Relaxed structures: P4bm Ba2TiSi2O8(100) on Fd-3m C(111)

1 cell of Ba2TiSi2O8(100) on 8 of C(111), with [001] along [10-1]; the film is strained by +2.1% and −2.4% in the plane and −0.2% along its normal. The learned potential PET-MAD placed the film on the substrate, for up to three pairs of terminations. DFT then relaxed up to 6 Å on each side of the interface, with the rest of the substrate held and the rest of the film rigid, and the same atoms of each slab alone.

The slab of Fd-3m C(111) alone (112 C and 8 H atoms), relaxed in r2SCAN+rVV10:
120
Lattice="5.0329 0 0 0 8.7173 0 0 0 28" pbc="T T F"
H 1.26 0.726 7.019
H 3.776 0.726 7.019
H 0.002 2.905 7.019
H 2.518 2.905 7.019
H 1.26 5.085 7.019
H 3.776 5.085 7.019
H 0.002 7.264 7.019
H 2.518 7.264 7.019
C 1.259 0.726 8.119
C 3.775 0.726 8.119
C 0 2.905 8.119
C 2.517 2.905 8.119
C 1.259 5.085 8.119
C 3.775 5.085 8.119
C 0 7.264 8.119
C 2.517 7.264 8.119
C 0.001 1.452 8.603
C 2.517 1.452 8.603
C 1.259 3.631 8.603
C 3.775 3.631 8.603
C 0.001 5.811 8.603
C 2.517 5.811 8.603
C 1.259 7.99 8.603
C 3.775 7.99 8.603
C 0 1.452 10.145
C 2.517 1.452 10.145
C 1.258 3.632 10.145
C 3.775 3.632 10.145
C 0 5.811 10.145
C 2.517 5.811 10.145
C 1.258 7.99 10.145
C 3.775 7.99 10.145
C 0 0 10.658
C 2.517 0 10.658
C 1.259 2.179 10.658
C 3.775 2.179 10.658
C 0 4.358 10.658
C 2.517 4.358 10.658
C 1.259 6.537 10.658
C 3.775 6.537 10.658
C 0 0 12.195
C 2.517 0 12.195
C 1.258 2.179 12.195
C 3.775 2.179 12.195
C 0 4.359 12.195
C 2.517 4.359 12.195
C 1.258 6.538 12.195
C 3.775 6.538 12.195
C 1.258 0.726 12.709
C 3.775 0.726 12.709
C 0 2.906 12.709
C 2.517 2.906 12.709
C 1.258 5.085 12.709
C 3.775 5.085 12.709
C 0 7.264 12.709
C 2.517 7.264 12.709
C 1.258 0.726 14.25
C 3.775 0.726 14.25
C 0 2.906 14.25
C 2.517 2.906 14.25
C 1.258 5.085 14.25
C 3.775 5.085 14.25
C 0 7.264 14.25
C 2.517 7.264 14.25
C 0 1.453 14.764
C 2.517 1.453 14.764
C 1.258 3.632 14.764
C 3.775 3.632 14.764
C 0 5.811 14.764
C 2.517 5.811 14.764
C 1.258 7.991 14.764
C 3.775 7.991 14.764
C 0 1.453 16.305
C 2.517 1.453 16.305
C 1.258 3.632 16.305
C 3.775 3.632 16.305
C 0 5.811 16.305
C 2.517 5.811 16.305
C 1.258 7.991 16.305
C 3.775 7.991 16.305
C 0 0 16.818
C 2.517 0 16.818
C 1.258 2.179 16.818
C 3.775 2.179 16.818
C 0 4.359 16.818
C 2.517 4.359 16.818
C 1.258 6.538 16.818
C 3.775 6.538 16.818
C 2.519 -0.001 18.375
C 1.267 2.177 18.375
C 3.782 2.178 18.374
C 0.005 4.356 18.376
C 2.521 4.359 18.375
C 1.259 6.537 18.375
C 3.774 6.534 18.376
C 0.001 8.713 18.375
C 1.259 0.723 18.857
C 3.777 0.725 18.858
C 0.008 2.902 18.857
C 2.525 2.905 18.856
C 1.262 5.083 18.856
C 3.78 5.081 18.858
C 0 7.26 18.858
C 2.517 7.263 18.858
C 1.264 0.72 20.546
C 3.78 0.716 20.545
C 0.004 2.896 20.546
C 2.517 2.896 20.545
C 1.26 5.079 20.545
C 3.776 5.074 20.544
C 0.006 7.256 20.546
C 2.518 7.256 20.545
C 0.005 1.442 20.814
C 2.523 1.443 20.815
C 1.261 3.625 20.813
C 3.777 3.62 20.812
C 0 5.802 20.811
C 2.52 5.802 20.811
C 1.262 7.984 20.814
C 3.778 7.978 20.812

The strained slab of P4bm Ba2TiSi2O8(100) alone (10 Ba, 40 O, 10 Si and 5 Ti atoms), relaxed in r2SCAN+rVV10:
65
Lattice="5.0329 0 0 0 8.7173 0 0 0 35.84" pbc="T T F"
O 1.328 7.95 7.008
Ba 3.337 6.648 7.744
Si 0.817 0.078 8.259
O 4.267 0.068 8.473
O 1.391 1.609 8.557
Ti 1.001 3.134 9.584
O 1.539 5.069 9.638
O 1.461 7.82 9.561
O 4.381 3.192 9.846
O 4.354 6.424 10.335
Si 0.917 6.452 10.35
Ba 3.475 0.285 10.896
O 1.645 2.479 11.214
O 1.546 6.63 11.855
Ba 3.457 4.655 12.136
Si 0.97 1.964 12.618
O 4.423 1.993 12.654
O 1.636 0.532 13
O 1.585 3.074 13.659
Ti 1.118 7.434 13.656
O 4.455 7.435 13.656
O 1.627 5.617 14.316
Si 0.986 4.185 14.745
O 4.429 4.161 14.727
Ba 3.437 1.56 15.137
O 1.664 8.097 15.421
O 1.664 3.738 16.155
Ba 3.436 5.919 16.438
Si 0.986 8.543 16.831
O 4.429 8.52 16.85
O 1.628 1.257 17.261
Ti 1.119 3.074 17.92
O 4.456 3.076 17.92
O 1.583 7.431 17.917
O 1.637 4.889 18.577
Si 0.988 6.319 19.004
O 4.431 6.34 18.985
Ba 3.437 0.226 19.399
O 1.664 2.41 19.683
O 1.664 6.77 20.414
Ba 3.438 4.585 20.698
Si 0.988 1.962 21.093
O 4.431 1.983 21.111
O 1.636 0.532 21.52
O 1.585 3.074 22.179
Ti 1.118 7.434 22.177
O 4.455 7.435 22.177
O 1.627 5.617 22.836
Si 0.966 4.184 23.218
O 4.421 4.156 23.177
Ba 3.459 1.48 23.709
O 1.54 8.242 23.978
O 1.64 3.669 24.62
Ba 3.472 5.839 24.961
Si 0.916 8.419 25.489
O 4.355 8.443 25.498
O 4.368 2.968 26.007
O 1.533 1.092 26.198
Ti 0.989 3.021 26.252
O 1.465 7.055 26.282
O 1.408 4.55 27.27
O 4.277 6.072 27.368
Si 0.827 6.073 27.584
Ba 3.361 8.194 28.125
O 1.319 6.922 28.838
